Relaxed structures from a DFT study of these cases:
- Os (P63/mmc)
- pseudomorphic Os on W(100)

They can include metastable forms and reference structures, such as a clean host or a free molecule. Learned potentials proposed many of the starting structures, and made any amorphous part.

Whole layers (OsW10, net moment 0.8 μB), relaxed in r2SCAN+rVV10 with the first 2 atoms held:
11
Lattice="3.1616 0 0 0 3.1616 0 0 0 36.2" pbc="T T F"
W 0 0 2
W 1.581 1.581 3.581
W 0 0 5.149
W 1.581 1.581 6.737
W 0 0 8.302
W 1.581 1.581 9.898
W 0 0 11.456
W 1.581 1.581 13.071
W 0 0 14.61
W 1.581 1.581 16.262
Os 0 0 17.515

Whole layers (OsW10), relaxed in PBEsol with the first 2 atoms held:
11
Lattice="3.1545 0 0 0 3.1545 0 0 0 36.1185" pbc="T T F"
W 0 0 1.996
W 1.577 1.577 3.573
W 0 0 5.135
W 1.577 1.577 6.721
W 0 0 8.283
W 1.577 1.577 9.876
W 0 0 11.429
W 1.577 1.577 13.044
W 0 0 14.579
W 1.577 1.577 16.226
Os 0 0 17.481

Whole layers (OsW10), relaxed in rev-vdW-DF2 with the first 2 atoms held:
11
Lattice="3.172 0 0 0 3.172 0 0 0 36.3191" pbc="T T F"
W 0 0 2.007
W 1.586 1.586 3.593
W 0 0 5.165
W 1.586 1.586 6.76
W 0 0 8.33
W 1.586 1.586 9.933
W 0 0 11.493
W 1.586 1.586 13.118
W 0 0 14.66
W 1.586 1.586 16.317
Os 0 0 17.581

Whole layers (OsW10), relaxed in RPBE with the first 2 atoms held:
11
Lattice="3.1975 0 0 0 3.1975 0 0 0 36.6112" pbc="T T F"
W 0 0 2.023
W 1.599 1.599 3.621
W 0 0 5.209
W 1.599 1.599 6.814
W 0 0 8.397
W 1.599 1.599 10.013
W 0 0 11.586
W 1.599 1.599 13.222
W 0 0 14.776
W 1.599 1.599 16.449
Os 0 0 17.715

Whole layers (Os2W10, net moment 0.8 μB), relaxed in r2SCAN+rVV10 with the first 2 atoms held:
12
Lattice="3.1616 0 0 0 3.1616 0 0 0 36.2" pbc="T T F"
W 0 0 2
W 1.581 1.581 3.581
W 0 0 5.154
W 1.581 1.581 6.735
W 0 0 8.31
W 1.581 1.581 9.894
W 0 0 11.47
W 1.581 1.581 13.046
W 0 0 14.64
W 1.581 1.581 16.205
Os 0 0 17.775
Os 1.581 1.581 18.881

Whole layers (Os2W10), relaxed in PBEsol with the first 2 atoms held:
12
Lattice="3.1545 0 0 0 3.1545 0 0 0 36.1185" pbc="T T F"
W 0 0 1.996
W 1.577 1.577 3.573
W 0 0 5.138
W 1.577 1.577 6.716
W 0 0 8.288
W 1.577 1.577 9.868
W 0 0 11.439
W 1.577 1.577 13.014
W 0 0 14.602
W 1.577 1.577 16.166
Os 0 0 17.731
Os 1.577 1.577 18.846

Whole layers (Os2W10), relaxed in rev-vdW-DF2 with the first 2 atoms held:
12
Lattice="3.172 0 0 0 3.172 0 0 0 36.3191" pbc="T T F"
W 0 0 2.007
W 1.586 1.586 3.593
W 0 0 5.169
W 1.586 1.586 6.755
W 0 0 8.336
W 1.586 1.586 9.924
W 0 0 11.505
W 1.586 1.586 13.087
W 0 0 14.686
W 1.586 1.586 16.254
Os 0 0 17.833
Os 1.586 1.586 18.957

Whole layers (Os2W10), relaxed in RPBE with the first 2 atoms held:
12
Lattice="3.1975 0 0 0 3.1975 0 0 0 36.6112" pbc="T T F"
W 0 0 2.023
W 1.599 1.599 3.621
W 0 0 5.212
W 1.599 1.599 6.81
W 0 0 8.403
W 1.599 1.599 10.005
W 0 0 11.597
W 1.599 1.599 13.192
W 0 0 14.802
W 1.599 1.599 16.387
Os 0 0 17.979
Os 1.599 1.599 19.095

Whole layers (Os3W10, net moment 1.6 μB), relaxed in r2SCAN+rVV10 with the first 2 atoms held:
13
Lattice="3.1616 0 0 0 3.1616 0 0 0 36.2" pbc="T T F"
W 0 0 2
W 1.581 1.581 3.581
W 0 0 5.151
W 1.581 1.581 6.738
W 0 0 8.307
W 1.581 1.581 9.899
W 0 0 11.464
W 1.581 1.581 13.06
W 0 0 14.624
W 1.581 1.581 16.219
Os 0 0 17.657
Os 1.581 1.581 19.306
Os 0 0 20.412

Whole layers (Os3W10), relaxed in PBEsol with the first 2 atoms held:
13
Lattice="3.1545 0 0 0 3.1545 0 0 0 36.1185" pbc="T T F"
W 0 0 1.995
W 1.577 1.577 3.573
W 0 0 5.135
W 1.577 1.577 6.721
W 0 0 8.285
W 1.577 1.577 9.873
W 0 0 11.434
W 1.577 1.577 13.03
W 0 0 14.587
W 1.577 1.577 16.183
Os 0 0 17.61
Os 1.577 1.577 19.263
Os 0 0 20.376

Whole layers (Os3W10), relaxed in rev-vdW-DF2 with the first 2 atoms held:
13
Lattice="3.172 0 0 0 3.172 0 0 0 36.3191" pbc="T T F"
W 0 0 2.007
W 1.586 1.586 3.593
W 0 0 5.165
W 1.586 1.586 6.76
W 0 0 8.332
W 1.586 1.586 9.929
W 0 0 11.497
W 1.586 1.586 13.104
W 0 0 14.667
W 1.586 1.586 16.274
Os 0 0 17.703
Os 1.586 1.586 19.402
Os 0 0 20.516

Whole layers (Os3W10), relaxed in RPBE with the first 2 atoms held:
13
Lattice="3.1975 0 0 0 3.1975 0 0 0 36.6112" pbc="T T F"
W 0 0 2.023
W 1.599 1.599 3.621
W 0 0 5.209
W 1.599 1.599 6.814
W 0 0 8.398
W 1.599 1.599 10.008
W 0 0 11.588
W 1.599 1.599 13.207
W 0.001 0.001 14.782
W 1.599 1.599 16.403
Os 0.001 0.001 17.841
Os 1.601 1.601 19.56
Os 0.002 0.002 20.662

Whole layers (OsW10, net moment 0.8 μB), relaxed in r2SCAN+rVV10 with the first 2 atoms held:
11
Lattice="3.1616 0 0 0 3.1616 0 0 0 36.2" pbc="T T F"
W 0 0 2
W 1.581 1.581 3.581
W 0 0 5.153
W 1.581 1.581 6.738
W 0 0 8.308
W 1.581 1.581 9.901
W 0 0 11.461
W 1.581 1.581 13.077
W 0 0 14.58
Os 1.581 1.581 16.264
W 0 0 17.486

Whole layers (OsW10), relaxed in PBEsol with the first 2 atoms held:
11
Lattice="3.1545 0 0 0 3.1545 0 0 0 36.1185" pbc="T T F"
W 0 0 1.996
W 1.577 1.577 3.573
W 0 0 5.137
W 1.577 1.577 6.72
W 0 0 8.287
W 1.577 1.577 9.875
W 0 0 11.433
W 1.577 1.577 13.043
W 0 0 14.547
Os 1.577 1.577 16.223
W 0 0 17.45

Whole layers (OsW10), relaxed in rev-vdW-DF2 with the first 2 atoms held:
11
Lattice="3.172 0 0 0 3.172 0 0 0 36.3191" pbc="T T F"
W 0 0 2.007
W 1.586 1.586 3.593
W 0 0 5.167
W 1.586 1.586 6.759
W 0 0 8.334
W 1.586 1.586 9.931
W 0 0 11.496
W 1.586 1.586 13.117
W 0 0 14.625
Os 1.586 1.586 16.32
W 0 0 17.553

Whole layers (OsW10), relaxed in RPBE with the first 2 atoms held:
11
Lattice="3.1975 0 0 0 3.1975 0 0 0 36.6112" pbc="T T F"
W 0 0 2.023
W 1.599 1.599 3.621
W 0 0 5.211
W 1.599 1.599 6.813
W 0 0 8.401
W 1.599 1.599 10.011
W 0 0 11.588
W 1.599 1.599 13.222
W 0 0 14.741
Os 1.599 1.599 16.449
W 0 0 17.678
